Relaxed crystal structures

In2HfO5 (Pnma), relaxed in HSE06:
{"group": "Pnma", "cell": {"a": 7.365, "b": 3.626, "c": 15.312}, "sites": [["In", "4c", 0.0972, 0.25, 0.0854], ["In", "4c", 0.1723, 0.25, 0.7411], ["Hf", "4c", 0.1113, 0.25, 0.423], ["O", "4c", 0.2606, 0.25, 0.3164], ["O", "4c", 0.3581, 0.25, 0.5003], ["O", "4c", 0.3692, 0.25, 0.1498], ["O", "4c", 0.4088, 0.25, 0.9668], ["O", "4c", 0.4336, 0.25, 0.6783]]}

KInHf2N4 (R-3m), relaxed in HSE06:
{"group": "R-3m", "cell": {"a": 3.273, "c": 35.126}, "sites": [["In", "3a", 0, 0, 0], ["K", "3b", 0, 0, 0.5], ["Hf", "6c", 0, 0, 0.255], ["N", "6c", 0, 0, 0.3717], ["N", "6c", 0, 0, 0.1054]]}

Na2InHf2N4F (R-3m), relaxed in HSE06:
{"group": "R-3m", "cell": {"a": 3.258, "c": 41.034}, "sites": [["In", "3a", 0, 0, 0], ["F", "3b", 0, 0, 0.5], ["Na", "6c", 0, 0, 0.1995], ["Hf", "6c", 0, 0, 0.4005], ["N", "6c", 0, 0, 0.3004], ["N", "6c", 0, 0, 0.0904]]}

Na2InHf2O2N3 (R-3m), relaxed in HSE06:
{"group": "R-3m", "cell": {"a": 3.239, "c": 41.385}, "sites": [["In", "3a", 0, 0, 0], ["N", "3b", 0, 0, 0.5], ["Na", "6c", 0, 0, 0.3994], ["Hf", "6c", 0, 0, 0.201], ["O", "6c", 0, 0, 0.3054], ["N", "6c", 0, 0, 0.109]]}

K2InHf2O2N3 (R-3m), relaxed in HSE06:
{"group": "R-3m", "cell": {"a": 3.273, "c": 45.55}, "sites": [["In", "3a", 0, 0, 0], ["N", "3b", 0, 0, 0.5], ["K", "6c", 0, 0, 0.4008], ["Hf", "6c", 0, 0, 0.1978], ["O", "6c", 0, 0, 0.3083], ["N", "6c", 0, 0, 0.1146]]}

Na3In2Hf4N8F (P-3m1), relaxed in HSE06:
{"group": "P-3m1", "cell": {"a": 3.258, "c": 24.673}, "sites": [["Na", "1a", 0, 0, 0], ["N", "2d", "1/3", "2/3", 0.0723], ["Hf", "2d", "1/3", "2/3", 0.889], ["N", "2c", 0, 0, 0.168], ["In", "2d", "1/3", "2/3", 0.2227], ["N", "2d", "1/3", "2/3", 0.7225], ["Hf", "2c", 0, 0, 0.3344], ["N", "2d", "1/3", "2/3", 0.3731], ["Na", "2d", "1/3", "2/3", 0.5547], ["F", "1b", 0, 0, 0.5]]}

Na3In2Hf4N8F (R-3m), relaxed in HSE06:
{"group": "R-3m", "cell": {"a": 3.303, "c": 75.908}, "sites": [["Na", "3a", 0, 0, 0], ["N", "6c", 0, 0, 0.3098], ["Hf", "6c", 0, 0, 0.3693], ["N", "6c", 0, 0, 0.0545], ["Hf", "6c", 0, 0, 0.2601], ["N", "6c", 0, 0, 0.4184], ["In", "6c", 0, 0, 0.4485], ["N", "6c", 0, 0, 0.1261], ["Na", "6c", 0, 0, 0.1843], ["F", "3b", 0, 0, 0.5]]}

Na3In2Hf4N8F (P3m1), relaxed in HSE06:
{"group": "P3m1", "cell": {"a": 3.253, "c": 24.703}, "sites": [["F", "1a", 0, 0, -0.0001], ["Na", "1b", "1/3", "2/3", 0.0546], ["N", "1c", "2/3", "1/3", 0.1266], ["Hf", "1a", 0, 0, 0.1655], ["N", "1b", "1/3", "2/3", 0.2229], ["Hf", "1c", "2/3", "1/3", 0.2804], ["N", "1a", 0, 0, 0.3192], ["Na", "1b", "1/3", "2/3", 0.3914], ["N", "1c", "2/3", "1/3", 0.4635], ["Hf", "1a", 0, 0, 0.5022], ["N", "1b", "1/3", "2/3", 0.5591], ["In", "1c", "2/3", "1/3", 0.6139], ["N", "1a", 0, 0, 0.6683], ["In", "1b", "1/3", "2/3", 0.7228], ["N", "1c", "2/3", "1/3", 0.7775], ["Hf", "1a", 0, 0, 0.8344], ["N", "1b", "1/3", "2/3", 0.8731], ["Na", "1c", "2/3", "1/3", 0.9452]]}
